Relaxed crystal structures

Hg3O2Cl2 (I213), relaxed in r2SCAN+rVV10:
{"group": "I2_13", "cell": {"a": 8.603}, "sites": [["Hg", "12b", 0.286, 0, 0.25], ["O", "8a", 0.2409, 0.2409, 0.2409], ["Cl", "8a", 0.0005, 0.0005, 0.0005]]}

Hg2As2O3 (I213), relaxed in r2SCAN+rVV10:
{"group": "I2_13", "cell": {"a": 8.408}, "sites": [["O", "12b", 0.0775, 0, 0.25], ["As", "8a", 0.174, 0.174, 0.174], ["Hg", "8a", 0.4088, 0.4088, 0.4088]]}

Hg3C2H2 (I213), relaxed in r2SCAN+rVV10:
{"group": "I2_13", "cell": {"a": 10.708}, "sites": [["Hg", "12b", 0.1869, 0, 0.25], ["C", "8a", 0.1845, 0.1845, 0.1845], ["H", "8a", 0.2436, 0.2436, 0.2436]]}

Na2Hg2S3 (I213), relaxed in r2SCAN+rVV10:
{"group": "I2_13", "cell": {"a": 9.483}, "sites": [["S", "12b", 0.3595, 0, 0.25], ["Hg", "8a", 0.2036, 0.2036, 0.2036], ["Na", "8a", 0.9904, 0.9904, 0.9904]]}
